Relaxed point defects in Ag2HgSiTe4 (I-42m)

Each is one defect in a periodic cell, named by the atoms that it adds and removes. Nearby atoms may have rearranged, and its site needn't be the most stable one. Unless it was free, the lattice is the bulk crystal's, which may come from another functional.

Al in place of one Si atom (Ag32AlHg16Si15Te64, charge -1), relaxed in r2SCAN+rVV10:
128
Lattice="12.555 12.555 0 -12.555 12.555 0 0 12.555 12.5802" pbc="T T T"
Hg 0 6.279 0.001
Si -3.137 9.417 0.007
Si 3.147 9.406 0.015
Si -3.149 15.698 0.01
Si 3.135 15.691 0.001
Si 9.415 15.691 0
Hg -0.009 25.114 0.026
Te 1.714 4.563 1.527
Te -1.714 7.985 1.546
Te -4.577 10.833 1.539
Te 1.709 10.844 1.531
Te 7.978 10.827 1.518
Te -7.987 14.271 1.53
Te -1.706 14.268 1.533
Te 4.573 14.274 1.538
Te -4.577 17.12 1.549
Te 1.714 17.124 1.537
Te 7.986 17.115 1.536
Te -1.726 20.535 1.519
Te 4.565 20.546 1.537
Te 1.707 23.378 1.545
Te 4.575 7.982 1.555
Te 10.829 14.272 1.552
Ag -0.003 3.164 3.144
Ag 0.011 9.426 3.149
Ag -9.398 12.551 3.126
Ag -3.136 12.565 3.129
Ag 3.15 12.569 3.136
Ag 9.391 12.557 3.128
Ag -9.409 18.831 3.147
Ag -3.137 18.847 3.147
Ag 3.139 18.854 3.149
Ag -0.006 21.948 3.137
Ag -3.135 6.279 3.151
Ag -6.281 15.701 3.161
Ag 0.004 15.712 3.15
Ag 6.285 15.706 3.161
Ag -6.264 21.98 3.161
Ag 6.272 21.983 3.162
Te 7.7 20.244 4.75
Te -1.454 23.654 4.68
Te 1.452 26.547 4.685
Te 1.428 7.687 4.75
Te -1.428 11.123 4.753
Te 4.854 11.126 4.753
Te -4.852 13.964 4.75
Te 1.43 13.974 4.752
Te 7.709 13.98 4.76
Te -7.703 17.401 4.765
Te -1.426 17.407 4.756
Te 4.85 17.407 4.753
Te 11.119 17.396 4.764
Te -4.847 20.25 4.763
Te 1.434 20.256 4.763
Te 4.844 23.67 4.764
Hg -3.103 22.011 6.212
Hg 3.097 28.207 6.21
Hg 3.14 9.411 6.275
Si -0.001 12.552 6.291
Hg -3.152 15.701 6.274
Hg 3.141 15.704 6.296
Si -6.276 18.829 6.285
Si -0.002 18.842 6.294
Si 6.276 18.827 6.297
Hg 9.405 21.964 6.293
Si -6.266 25.106 6.29
Al -0.002 25.101 6.292
Si 6.264 25.104 6.292
Si 0.002 31.368 6.291
Hg 3.093 22.013 6.353
Hg -3.1 28.206 6.359
Te 1.432 11.128 7.828
Te -1.43 13.981 7.824
Te 4.85 13.973 7.824
Te -4.846 17.411 7.827
Te 1.429 17.411 7.832
Te 7.711 17.405 7.816
Te -7.698 20.256 7.822
Te -1.438 20.263 7.815
Te 4.846 20.254 7.811
Te 11.13 20.251 7.822
Te -4.842 23.672 7.815
Te 7.706 23.684 7.83
Te 4.844 26.537 7.817
Te 1.443 29.955 7.821
Te 1.447 23.648 7.902
Te -1.457 26.551 7.894
Ag 0.006 9.421 9.43
Ag -3.135 12.569 9.447
Ag -6.277 15.705 9.414
Ag 0.001 15.712 9.433
Ag 6.289 15.706 9.414
Ag -9.401 18.839 9.429
Ag 9.425 18.836 9.431
Ag -3.133 18.855 9.432
Ag 3.151 18.851 9.434
Ag -6.259 21.981 9.42
Ag 6.268 21.979 9.415
Ag -9.406 25.121 9.449
Ag 3.161 25.112 9.447
Ag 0.006 28.276 9.433
Ag 0.002 21.949 9.453
Ag -3.164 25.114 9.454
Te 1.707 14.262 11.047
Te -1.718 17.119 11.04
Te 4.572 17.11 11.029
Te -4.562 20.542 11.048
Te 7.98 20.533 11.022
Te -7.979 23.379 11.037
Te -1.718 23.38 11.032
Te 10.846 23.386 11.043
Te 1.725 26.827 11.028
Te 7.983 26.826 11.04
Te 4.57 29.663 11.04
Te 1.72 33.088 11.037
Te 1.725 20.532 11.061
Te 4.573 23.378 11.055
Te -4.572 26.828 11.054
Te -1.717 29.668 11.053
Hg -0.002 25.117 12.543
Si 3.142 15.696 12.575
Hg -6.282 18.836 12.577
Hg 6.272 18.834 12.573
Si 9.403 21.958 12.565
Hg -6.285 25.12 12.576
Hg 6.272 25.107 12.574
Hg -0.011 31.391 12.571
Si 3.134 34.525 12.578

Al in place of one Si atom (Ag32AlHg16Si15Te64, atomic moments summing to 0.7 μB), relaxed in r2SCAN+rVV10:
128
Lattice="12.555 12.555 0 -12.555 12.555 0 0 12.555 12.5802" pbc="T T T"
Hg -6.283 6.301 0.011
Hg -0.001 6.298 0.019
Hg 6.268 6.286 0.003
Si -3.148 9.416 0.014
Si 3.136 9.417 0.023
Hg -6.281 12.587 0.003
Hg 6.27 12.566 0.007
Si -3.149 15.704 0.017
Si 3.135 15.698 0.007
Hg -0.002 25.129 0.049
Te 1.708 4.557 1.522
Te -4.589 10.833 1.542
Te 1.689 10.84 1.54
Te 7.964 10.817 1.524
Te -7.997 14.272 1.53
Te -1.711 14.266 1.541
Te 1.703 17.12 1.54
Te 7.976 17.11 1.542
Te -1.737 20.529 1.527
Te 1.711 23.371 1.546
Te -1.727 7.983 1.56
Te 4.557 7.972 1.559
Te 4.563 14.268 1.551
Te 10.814 14.271 1.557
Te -4.588 17.116 1.554
Te 4.555 20.541 1.553
Ag -0.013 3.162 3.14
Ag -9.393 12.538 3.127
Ag 9.383 12.545 3.13
Ag -3.133 12.553 3.12
Ag 3.144 12.556 3.137
Ag -9.408 18.799 3.146
Ag -0.002 21.933 3.138
Ag 0.001 9.407 3.166
Ag -6.295 15.684 3.164
Ag -0.003 15.704 3.157
Ag 6.286 15.685 3.17
Ag -3.148 18.844 3.153
Ag 3.136 18.841 3.159
Ag 9.424 18.811 3.156
Ag -6.278 21.96 3.165
Ag 6.264 21.971 3.167
Te 4.852 11.122 4.748
Te -4.843 13.961 4.748
Te -1.43 17.403 4.75
Te 4.851 17.393 4.748
Te 7.715 20.246 4.749
Te -1.442 23.652 4.67
Te 1.457 26.549 4.678
Te 1.442 7.681 4.753
Te -1.426 11.123 4.753
Te 1.435 13.975 4.76
Te 7.719 13.978 4.776
Te -7.693 17.399 4.766
Te 11.128 17.394 4.768
Te -4.848 20.25 4.775
Te 1.439 20.253 4.773
Te 4.848 23.669 4.765
Hg -9.473 15.674 6.206
Hg -3.1 22.031 6.216
Hg 3.132 9.425 6.281
Si -0.004 12.559 6.294
Si 6.276 12.557 6.293
Hg -3.153 15.705 6.278
Hg 3.133 15.714 6.31
Si -6.28 18.836 6.305
Si -0.007 18.839 6.295
Si 6.276 18.833 6.283
Hg 9.407 21.98 6.304
Al -0.005 25.12 6.296
Si 6.269 25.114 6.295
Si 0.001 31.384 6.298
Hg 3.095 22.024 6.359
Hg -3.104 28.234 6.374
Te 1.426 11.128 7.833
Te -1.439 13.976 7.828
Te 4.839 13.972 7.832
Te -4.846 17.406 7.84
Te 1.423 17.414 7.845
Te 7.7 17.411 7.825
Te 4.844 20.249 7.809
Te 11.116 20.248 7.831
Te -7.717 20.255 7.834
Te -1.445 20.261 7.814
Te -4.851 23.672 7.819
Te 7.7 23.685 7.841
Te 4.829 26.538 7.81
Te 1.437 29.955 7.827
Te 1.439 23.649 7.908
Te -1.47 26.553 7.904
Ag -6.279 15.691 9.408
Ag 0 15.705 9.429
Ag 6.296 15.692 9.412
Ag -3.13 18.849 9.44
Ag 3.147 18.853 9.441
Ag -0.002 21.938 9.444
Ag -12.543 21.961 9.425
Ag -6.261 21.974 9.418
Ag 6.266 21.966 9.412
Ag 3.167 25.098 9.448
Ag 0.015 28.267 9.436
Ag -3.136 31.373 9.449
Ag 3.15 31.374 9.445
Ag -9.415 25.111 9.458
Ag -3.167 25.093 9.457
Ag 9.42 25.108 9.458
Te 1.703 14.258 11.042
Te 4.58 17.109 11.028
Te -4.565 20.537 11.044
Te 7.982 20.531 11.027
Te -7.971 23.385 11.045
Te -1.716 23.37 11.042
Te 1.731 26.816 11.028
Te 7.984 26.817 11.036
Te 1.722 33.086 11.037
Te -1.703 17.118 11.051
Te 1.724 20.531 11.063
Te 4.583 23.372 11.062
Te 10.866 23.388 11.051
Te -4.567 26.828 11.053
Te -1.706 29.663 11.06
Te 4.584 29.658 11.052
Hg -0.011 25.126 12.545
Si -3.148 15.701 12.576
Si 3.138 15.699 12.564
Si -9.413 21.971 12.575
Si 9.407 21.97 12.563
Hg -0.015 31.405 12.579

Sb in place of one Te atom (Ag32Hg16SbSi16Te63, charge -1), relaxed in r2SCAN+rVV10:
128
Lattice="12.555 12.555 0 -12.555 12.555 0 0 12.555 12.5802" pbc="T T T"
Si 3.139 9.408 0.004
Si -9.427 15.686 0.017
Hg -6.283 18.837 0.022
Si -3.138 21.967 0.004
Hg 0.006 25.132 0.079
Te -1.699 7.997 1.526
Te -4.569 10.846 1.516
Te 1.709 10.843 1.526
Te 7.993 10.845 1.536
Te -1.705 14.268 1.534
Te 4.571 14.275 1.537
Te 10.823 14.315 1.547
Te -4.574 17.092 1.547
Te 1.71 17.115 1.525
Te 7.972 17.108 1.525
Te -1.703 20.545 1.541
Te 4.554 20.532 1.53
Te 1.754 23.384 1.542
Te 1.688 4.547 1.55
Te 4.551 7.983 1.561
Te -7.998 14.253 1.553
Ag -3.165 6.315 3.094
Ag -6.255 9.397 3.111
Ag 6.283 9.436 3.146
Ag -3.135 12.567 3.126
Ag 3.147 12.568 3.127
Ag 0.006 15.712 3.149
Ag -3.14 18.839 3.124
Ag 3.125 18.848 3.146
Ag 0.009 22.002 3.144
Ag -3.114 25.123 3.136
Ag 0.009 9.436 3.152
Ag -6.315 15.717 3.177
Ag 6.285 15.699 3.172
Ag 12.493 15.753 3.212
Ag -9.403 18.799 3.158
Ag 3.208 25.055 3.193
Sb 1.346 26.44 4.494
Te 1.418 7.687 4.743
Te -1.433 11.126 4.749
Te -4.859 13.958 4.745
Te 1.431 13.973 4.748
Te -1.429 17.401 4.749
Te -4.852 20.247 4.745
Te 4.844 11.129 4.753
Te 7.716 13.974 4.766
Te -7.744 17.37 4.81
Te 4.845 17.406 4.752
Te 11.078 17.472 4.769
Te 7.706 20.249 4.761
Te 1.429 20.263 4.767
Te 4.915 23.628 4.775
Te -1.443 23.664 4.754
Hg 2.902 28.026 6.039
Si 0.038 25.132 6.228
Hg 3.123 9.402 6.275
Si -0.003 12.552 6.283
Si 6.275 12.555 6.291
Hg -3.166 15.689 6.27
Hg 3.136 15.701 6.294
Si -6.293 18.819 6.27
Si -0.001 18.829 6.287
Si 6.276 18.83 6.294
Hg -3.144 21.979 6.258
Hg 3.115 22.03 6.326
Hg 9.416 21.971 6.319
Si 6.287 25.101 6.322
Hg -3.085 28.235 6.321
Si -0.002 31.393 6.317
Te 1.433 11.136 7.822
Te -1.423 13.984 7.816
Te 4.848 13.979 7.832
Te -4.858 17.404 7.819
Te 1.431 17.408 7.833
Te 7.711 17.405 7.826
Te -1.441 20.237 7.819
Te -7.703 20.254 7.818
Te 4.847 20.253 7.826
Te 11.129 20.274 7.85
Te -4.858 23.68 7.826
Te -1.408 26.499 7.831
Te 4.841 26.545 7.779
Te 1.454 29.954 7.782
Te 1.385 23.683 7.851
Te 7.733 23.679 7.853
Ag 0.008 9.45 9.444
Ag -6.294 15.693 9.398
Ag 0.002 15.709 9.434
Ag 6.282 15.717 9.431
Ag -9.419 18.821 9.408
Ag -3.159 18.831 9.428
Ag -6.28 21.973 9.417
Ag -0.024 21.956 9.425
Ag 6.279 21.985 9.432
Ag -3.134 25.113 9.422
Ag 3.153 25.116 9.388
Ag 0.024 28.265 9.379
Ag -3.111 12.568 9.457
Ag 3.15 18.838 9.454
Ag -9.414 25.122 9.455
Ag -3.129 31.391 9.451
Te -1.723 17.114 11.039
Te -4.57 20.538 11.038
Te 1.714 20.546 11.036
Te 7.988 20.537 11.049
Te -7.988 23.379 11.04
Te -1.715 23.387 11.039
Te 4.556 23.389 11.04
Te -4.555 26.819 11.025
Te 1.725 26.816 11.015
Te 7.966 26.817 11.016
Te -1.699 29.645 11.031
Te 4.564 29.66 11.03
Te 1.711 33.072 11.013
Te 1.704 14.263 11.053
Te 4.566 17.104 11.061
Te 10.861 23.404 11.078
Hg 0.017 18.824 12.578
Si -3.143 21.966 12.575
Hg -6.298 25.148 12.568
Hg 0.003 25.13 12.554
Hg 6.268 25.106 12.572
Si -3.14 28.244 12.577
Si 3.136 28.242 12.571
Si 9.389 28.241 12.557
Hg -0.018 31.392 12.559
Hg 6.261 31.386 12.573
Si 3.126 34.501 12.557

Sb in place of one Te atom (Ag32Hg16SbSi16Te63, atomic moments summing to 0.6 μB), relaxed in r2SCAN+rVV10:
128
Lattice="12.555 12.555 0 -12.555 12.555 0 0 12.555 12.5802" pbc="T T T"
Hg 6.264 6.276 0.01
Si -3.154 9.401 0.033
Si 3.134 9.415 0.004
Hg -0.001 12.57 0.005
Hg 6.266 12.557 0.013
Si -3.143 15.691 0.002
Si 3.131 15.686 0.006
Si 9.412 15.689 0.013
Hg 6.274 18.842 0.015
Hg 0.001 25.103 0
Te 1.747 4.59 1.515
Te 4.561 7.987 1.545
Te 1.708 10.835 1.543
Te 7.981 10.827 1.535
Te 10.837 14.241 1.549
Te -7.962 14.284 1.52
Te -1.713 14.273 1.547
Te -4.572 17.111 1.539
Te 1.705 17.113 1.538
Te -1.709 20.551 1.534
Te 1.714 23.365 1.516
Te -1.725 7.97 1.572
Te -4.591 10.83 1.555
Te 4.565 14.272 1.551
Te 7.996 17.111 1.553
Te 4.566 20.547 1.554
Ag 0.005 3.185 3.079
Ag -9.381 12.541 3.073
Ag -3.146 12.573 3.129
Ag 3.144 12.566 3.145
Ag 3.128 18.847 3.141
Ag -3.135 18.852 3.127
Ag -0.001 9.426 3.159
Ag -6.294 15.742 3.183
Ag 0 15.709 3.164
Ag 6.279 15.701 3.168
Ag -9.366 18.827 3.18
Ag 9.454 18.786 3.192
Ag -6.281 21.977 3.165
Ag -0.009 21.992 3.153
Ag 6.239 22.006 3.197
Ag -3.138 25.087 3.155
Sb 1.403 26.475 4.555
Te 1.422 7.68 4.747
Te -1.434 11.133 4.742
Te -4.866 13.969 4.748
Te 7.715 20.249 4.742
Te 4.845 11.123 4.757
Te 1.428 13.971 4.759
Te 7.7 13.961 4.756
Te 11.157 17.331 4.793
Te -7.733 17.373 4.821
Te -1.441 17.401 4.752
Te 4.841 17.405 4.751
Te -4.853 20.24 4.753
Te 1.41 20.243 4.753
Te -1.444 23.66 4.767
Te 4.792 23.689 4.79
Hg 2.911 28.112 6.116
Hg -3.138 9.44 6.301
Hg 3.126 9.407 6.286
Si -0.008 12.55 6.29
Hg -3.165 15.695 6.286
Hg 3.13 15.697 6.301
Si -6.282 18.818 6.297
Si -0.014 18.822 6.295
Si 6.271 18.835 6.279
Hg -3.161 21.961 6.28
Hg 3.068 21.959 6.343
Si -6.284 25.101 6.298
Si 0.003 25.136 6.253
Si 6.246 25.139 6.309
Hg -3.166 28.202 6.347
Si 0.014 31.374 6.311
Te 1.427 11.132 7.831
Te -1.445 13.964 7.824
Te 4.849 13.974 7.834
Te -4.832 17.419 7.849
Te 1.422 17.406 7.837
Te 7.707 17.423 7.825
Te 11.114 20.25 7.816
Te -7.697 20.26 7.829
Te -1.426 20.253 7.834
Te 4.852 20.26 7.823
Te -4.845 23.689 7.837
Te 1.405 23.715 7.846
Te 7.68 23.683 7.822
Te -1.422 26.515 7.849
Te 4.838 26.592 7.807
Te 1.467 29.98 7.832
Ag 0 9.422 9.419
Ag -6.26 15.71 9.434
Ag -0.018 15.701 9.416
Ag 6.3 15.702 9.415
Ag 3.139 18.848 9.441
Ag -6.269 21.98 9.415
Ag -0.007 21.995 9.427
Ag 6.276 21.988 9.448
Ag 3.166 25.136 9.415
Ag 9.391 25.111 9.444
Ag 0.029 28.273 9.4
Ag -9.384 18.84 9.455
Ag -3.129 18.852 9.462
Ag -9.412 25.116 9.456
Ag -3.115 25.091 9.456
Ag -3.127 31.391 9.458
Te 1.698 14.265 11.036
Te 4.57 17.103 11.026
Te 1.711 20.549 11.033
Te 7.981 20.533 11.039
Te -7.987 23.376 11.043
Te 4.557 23.397 11.045
Te 10.837 23.385 11.034
Te -4.553 26.818 11.026
Te 1.714 26.816 11.034
Te -1.703 29.65 11.038
Te 1.706 33.08 11.024
Te -1.704 17.105 11.062
Te -4.571 20.543 11.053
Te -1.712 23.368 11.08
Te 7.988 26.816 11.052
Te 4.582 29.658 11.063
Si 3.141 15.686 12.565
Hg -0.014 18.863 12.573
Si 9.408 21.965 12.573
Hg -6.267 25.112 12.555
Hg -0.015 31.389 12.577
Si 3.137 34.495 12.565

Pd in place of one Ag atom (Ag31Hg16PdSi16Te64, charge +1, atomic moments summing to 1.5 μB), relaxed in r2SCAN+rVV10:
128
Lattice="12.555 12.555 0 -12.555 12.555 0 0 12.555 12.5802" pbc="T T T"
Hg 0.004 0.02 0.017
Si -3.104 3.181 0.007
Hg 0.015 6.306 0.01
Si -9.408 9.42 -0.001
Si -3.141 9.394 0.009
Si 3.133 9.414 0.009
Si 9.422 9.43 0.009
Hg -6.267 12.552 0.009
Hg -0.014 12.563 0.008
Hg 6.256 12.596 0.023
Si 3.136 15.694 -0.001
Hg -6.259 18.837 0.016
Hg 0.003 18.848 0.007
Te 1.643 4.457 1.539
Te -4.564 10.817 1.546
Te 1.697 10.822 1.544
Te 7.998 10.87 1.547
Te -7.984 14.261 1.533
Te -1.71 14.277 1.54
Te -4.559 17.12 1.545
Te 1.719 17.125 1.535
Te 7.984 17.123 1.529
Te -1.704 20.565 1.55
Te 4.582 20.558 1.544
Te 1.728 23.402 1.544
Te -1.717 7.965 1.562
Te 4.534 7.952 1.553
Te 4.561 14.289 1.56
Te 10.936 14.356 1.596
Ag 3.07 6.221 3.088
Ag 6.271 9.415 3.103
Ag -3.13 12.566 3.123
Ag 3.142 12.557 3.122
Ag 9.47 12.607 3.093
Ag -6.28 15.713 3.142
Ag 0.009 15.712 3.149
Ag -3.132 18.858 3.137
Ag 3.154 18.857 3.129
Pd 0.007 3.203 3.164
Ag -0.005 9.401 3.168
Ag -9.436 12.602 3.171
Ag 6.289 15.712 3.162
Ag 9.461 18.771 3.169
Ag 0.006 22.004 3.157
Ag 6.291 21.971 3.19
Te 1.418 7.65 4.747
Te -1.422 11.13 4.736
Te 4.851 11.108 4.73
Te -4.843 13.982 4.739
Te 1.432 13.968 4.742
Te 7.706 13.954 4.738
Te 11.141 17.271 4.749
Te -7.711 17.416 4.727
Te -1.422 17.416 4.74
Te 4.85 17.408 4.747
Te 7.747 20.227 4.746
Te -4.857 20.26 4.747
Te 1.427 20.252 4.742
Te -1.433 23.705 4.749
Te 4.832 23.69 4.742
Te 1.375 26.636 4.687
Hg -3.124 9.441 6.283
Hg 3.131 9.421 6.277
Si 6.271 12.539 6.278
Si -6.275 12.567 6.273
Si -0.002 12.556 6.283
Hg -9.396 15.72 6.29
Hg -3.132 15.718 6.281
Hg 3.127 15.698 6.286
Hg 9.329 15.692 6.336
Si -6.283 18.836 6.282
Si 0.001 18.837 6.289
Si 6.273 18.837 6.284
Hg -3.154 21.981 6.294
Hg 3.107 21.975 6.293
Si -0.031 25.165 6.281
Si 0.005 31.335 6.289
Te 1.41 11.106 7.82
Te -1.432 13.977 7.819
Te 4.845 13.965 7.813
Te -4.86 17.402 7.828
Te 1.426 17.41 7.832
Te -7.718 20.246 7.819
Te 11.118 20.219 7.801
Te -1.42 20.27 7.823
Te 4.854 20.277 7.813
Te -4.853 23.684 7.833
Te 1.425 23.732 7.805
Te 7.703 23.689 7.819
Te -1.462 26.543 7.849
Te 4.848 26.529 7.824
Te 7.667 17.42 7.862
Te 1.439 29.942 7.852
Ag -3.133 12.554 9.434
Ag -6.242 15.665 9.437
Ag 0.006 15.692 9.422
Ag 6.25 15.689 9.438
Ag -3.143 18.846 9.417
Ag 3.146 18.856 9.416
Ag -6.276 21.969 9.409
Ag 0.022 22.001 9.411
Ag 6.288 21.991 9.43
Ag 12.538 21.951 9.415
Ag -9.409 25.084 9.41
Ag 9.408 18.852 9.451
Ag -3.142 25.095 9.47
Ag 3.154 25.11 9.458
Ag -0.005 28.254 9.453
Ag 3.159 31.384 9.464
Te 1.722 14.241 11.015
Te -1.687 17.139 11.033
Te 4.564 17.132 11.045
Te -4.564 20.535 11.032
Te 1.719 20.549 11.03
Te -7.972 23.386 11.04
Te 10.861 23.396 11.05
Te -4.571 26.82 11.04
Te 1.715 26.812 11.045
Te 4.594 29.642 11.04
Te -1.713 29.68 11.05
Te 1.721 33.097 11.038
Te 7.987 20.561 11.052
Te -1.704 23.366 11.056
Te 4.579 23.388 11.063
Te 8.034 26.815 11.07
Hg -6.288 18.857 12.571
Si -9.408 28.225 12.552
Si -3.143 28.251 12.579

Pd in place of one Ag atom (Ag31Hg16PdSi16Te64, charge -1), relaxed in r2SCAN+rVV10:
128
Lattice="12.555 12.555 0 -12.555 12.555 0 0 12.555 12.5802" pbc="T T T"
Si 3.112 3.162 0.039
Si -3.129 9.408 0.001
Si 3.145 9.41 0.001
Si 9.409 9.411 0.001
Hg -6.298 12.578 0.008
Si -3.139 15.694 -0.001
Si 3.137 15.691 0.001
Si 9.43 15.67 0.031
Hg 6.287 18.819 0.01
Si 3.125 21.976 0.008
Hg 0.083 6.204 0.057
Hg 12.467 12.623 0.075
Te -1.699 7.974 1.522
Te 4.569 7.986 1.544
Te -4.569 10.839 1.525
Te 1.715 10.837 1.535
Te 7.989 10.84 1.54
Te -1.705 14.268 1.535
Te 4.57 14.272 1.542
Te -4.571 17.111 1.539
Te 1.709 17.122 1.533
Te -1.71 20.545 1.541
Te 4.57 20.545 1.531
Te 1.707 23.413 1.533
Te -7.998 14.27 1.556
Te 7.995 17.117 1.551
Te 1.646 4.47 1.655
Te 10.887 14.36 1.651
Ag 3.138 6.255 3.108
Ag -6.283 9.438 3.148
Ag 0.013 9.406 3.146
Ag -3.131 12.557 3.134
Ag 3.152 12.564 3.143
Ag 9.434 12.583 3.109
Ag -3.14 18.845 3.142
Ag 3.15 18.849 3.142
Ag 0.008 21.993 3.149
Ag -3.121 6.299 3.158
Ag -6.283 15.706 3.166
Ag 0.01 15.705 3.158
Ag 6.295 15.696 3.165
Pd 12.533 15.717 3.17
Ag -6.271 21.984 3.158
Ag 3.116 25.138 3.176
Te 11.198 17.373 4.649
Te 1.341 26.592 4.649
Te 1.432 7.674 4.742
Te -1.419 11.117 4.748
Te -1.423 23.694 4.747
Te 4.85 11.122 4.764
Te -4.845 13.964 4.755
Te 1.434 13.97 4.761
Te 7.725 13.97 4.765
Te -7.717 17.401 4.767
Te -1.428 17.402 4.761
Te 4.854 17.403 4.758
Te 1.426 20.248 4.755
Te -4.848 20.25 4.764
Te 7.699 20.255 4.752
Te 4.844 23.688 4.758
Hg 9.482 15.771 6.22
Hg 3.07 28.187 6.226
Hg 3.113 9.403 6.271
Si -0.005 12.549 6.295
Si 6.28 12.561 6.292
Hg -3.146 15.69 6.299
Hg 3.142 15.701 6.303
Si -6.284 18.823 6.295
Si 0.004 18.826 6.301
Si 6.278 18.834 6.299
Si 12.524 18.815 6.268
Hg -3.123 21.988 6.277
Hg 3.142 21.969 6.305
Hg 9.415 21.969 6.295
Si 0.03 25.129 6.265
Si 6.276 25.104 6.3
Te 1.429 11.132 7.833
Te -1.426 13.973 7.839
Te 4.848 13.975 7.841
Te -4.849 17.406 7.84
Te 1.421 17.395 7.847
Te 7.707 17.402 7.818
Te -1.43 20.246 7.835
Te 4.844 20.247 7.837
Te -7.708 20.254 7.83
Te 11.124 20.264 7.825
Te -4.851 23.684 7.83
Te 1.441 23.684 7.825
Te 7.71 23.679 7.833
Te -1.427 26.536 7.794
Te 4.849 26.539 7.815
Te 1.418 29.958 7.801
Ag -0.008 9.439 9.435
Ag -6.273 15.699 9.443
Ag 6.283 15.718 9.433
Ag 9.422 18.841 9.429
Ag -6.281 21.989 9.432
Ag 0.02 21.979 9.423
Ag 6.286 21.976 9.432
Ag -3.124 25.131 9.422
Ag 3.152 25.123 9.439
Ag 0.006 28.253 9.403
Ag 3.116 31.389 9.42
Ag 3.125 12.582 9.46
Ag 0.006 15.691 9.466
Ag -3.128 18.827 9.463
Ag 3.143 18.833 9.46
Ag 9.419 25.113 9.455
Te -4.568 20.545 11.043
Te 7.992 20.532 11.044
Te -7.997 23.39 11.046
Te -1.71 23.387 11.028
Te 4.573 23.388 11.043
Te -4.56 26.82 11.038
Te 1.713 26.822 11.036
Te -1.707 29.659 11.029
Te 4.556 29.672 11.038
Te 1.709 33.1 11.036
Te 1.707 14.26 11.086
Te -1.709 17.107 11.072
Te 4.568 17.108 11.055
Te 1.713 20.542 11.056
Te 10.844 23.392 11.064
Te 7.99 26.813 11.056
Hg 6.266 18.83 12.563
Hg 0.001 25.105 12.566
Hg 6.275 25.11 12.569
Hg -0.012 31.396 12.563

Pd in place of one Ag atom (Ag31Hg16PdSi16Te64, atomic moments summing to 0.7 μB), relaxed in r2SCAN+rVV10:
128
Lattice="12.555 12.555 0 -12.555 12.555 0 0 12.555 12.5802" pbc="T T T"
Si -9.42 9.432 0.012
Si -3.127 9.385 0.016
Hg -6.272 12.552 0.018
Hg -0.009 12.554 0.012
Hg 12.497 12.614 0.029
Si -3.138 15.694 0
Si 3.134 15.688 0.002
Si 9.43 15.667 0.004
Hg 6.278 18.842 0.016
Hg -0.003 18.853 0.007
Hg 0.058 6.21 0.079
Te 4.569 7.995 1.534
Te -4.56 10.811 1.545
Te 1.706 10.814 1.534
Te 7.975 10.835 1.516
Te -7.984 14.264 1.537
Te -1.707 14.275 1.544
Te 4.568 14.271 1.544
Te -4.563 17.123 1.532
Te 1.714 17.12 1.536
Te 7.998 17.097 1.534
Te -1.711 20.559 1.542
Te 4.578 20.564 1.546
Te 1.707 23.427 1.529
Te 1.701 4.459 1.622
Te -1.709 7.941 1.554
Te 10.877 14.318 1.61
Ag 3.154 6.26 3.086
Ag 0.008 9.378 3.144
Ag 6.28 9.436 3.147
Ag -3.114 12.548 3.124
Ag 3.147 12.549 3.115
Ag 9.409 12.567 3.096
Ag -6.274 15.708 3.142
Ag -3.129 18.852 3.134
Ag 3.154 18.855 3.129
Ag 0.006 22.006 3.141
Ag 0.014 15.707 3.159
Ag 6.296 15.695 3.163
Pd 12.524 15.741 3.166
Ag 9.49 18.739 3.176
Ag 6.293 21.97 3.2
Ag 3.086 25.186 3.172
Te 1.437 7.647 4.737
Te -1.399 11.115 4.726
Te -4.838 13.965 4.732
Te 1.441 13.962 4.746
Te -7.678 17.427 4.74
Te -1.428 17.402 4.748
Te 4.85 17.4 4.744
Te 1.417 20.247 4.736
Te 7.755 20.21 4.737
Te -1.428 23.711 4.731
Te 4.813 23.697 4.724
Te 1.358 26.683 4.691
Te 4.839 11.116 4.752
Te 7.705 13.95 4.758
Te 11.191 17.264 4.759
Te -4.836 20.265 4.757
Hg -3.122 9.443 6.276
Hg 3.113 9.402 6.28
Si 0.002 12.55 6.283
Si -6.285 12.557 6.261
Hg -9.395 15.736 6.282
Hg -3.142 15.701 6.29
Hg 3.127 15.701 6.3
Hg 9.349 15.719 6.322
Si -6.261 18.844 6.299
Si -0.004 18.833 6.287
Si 6.27 18.834 6.277
Hg -3.132 22.004 6.29
Hg 3.105 21.971 6.287
Si -6.292 25.098 6.295
Si -0.028 25.173 6.263
Si 0.013 31.348 6.29
Te 1.42 11.119 7.828
Te -1.425 13.968 7.822
Te 4.835 13.966 7.833
Te -4.831 17.418 7.843
Te 1.422 17.41 7.834
Te 11.123 20.233 7.799
Te -7.698 20.261 7.833
Te -1.411 20.272 7.826
Te 4.847 20.271 7.809
Te -4.85 23.688 7.839
Te 1.427 23.742 7.793
Te 7.697 23.684 7.804
Te -1.458 26.541 7.84
Te 4.854 26.536 7.808
Te 7.668 17.423 7.859
Te 1.454 29.969 7.858
Ag -0.01 9.406 9.405
Ag -6.257 15.7 9.423
Ag 0.007 15.7 9.433
Ag 6.265 15.687 9.442
Ag 3.136 18.86 9.432
Ag -6.259 21.983 9.443
Ag 0.047 22.004 9.404
Ag 6.293 21.986 9.426
Ag 3.144 25.135 9.445
Ag 9.432 25.089 9.434
Ag 0.008 28.263 9.419
Ag -3.123 31.398 9.442
Ag 3.121 12.559 9.45
Ag -3.1 18.844 9.453
Ag -9.398 18.856 9.471
Ag -3.131 25.095 9.471
Te 1.708 14.261 11.048
Te 4.563 17.124 11.039
Te -4.555 20.529 11.046
Te 7.991 20.537 11.029
Te -7.982 23.392 11.048
Te 4.56 23.384 11.032
Te 10.858 23.379 11.045
Te -4.564 26.813 11.045
Te 1.703 26.816 11.045
Te 8.004 26.801 11.029
Te -1.701 29.669 11.047
Te 1.712 33.112 11.048
Te -1.692 17.104 11.07
Te 1.693 20.522 11.055
Te -1.696 23.36 11.056
Te 4.581 29.655 11.052
Si 3.14 15.693 12.577
Hg 6.274 18.843 12.573
Si 3.132 21.959 12.568
Si 9.412 21.968 12.569
Hg 6.262 25.126 12.57
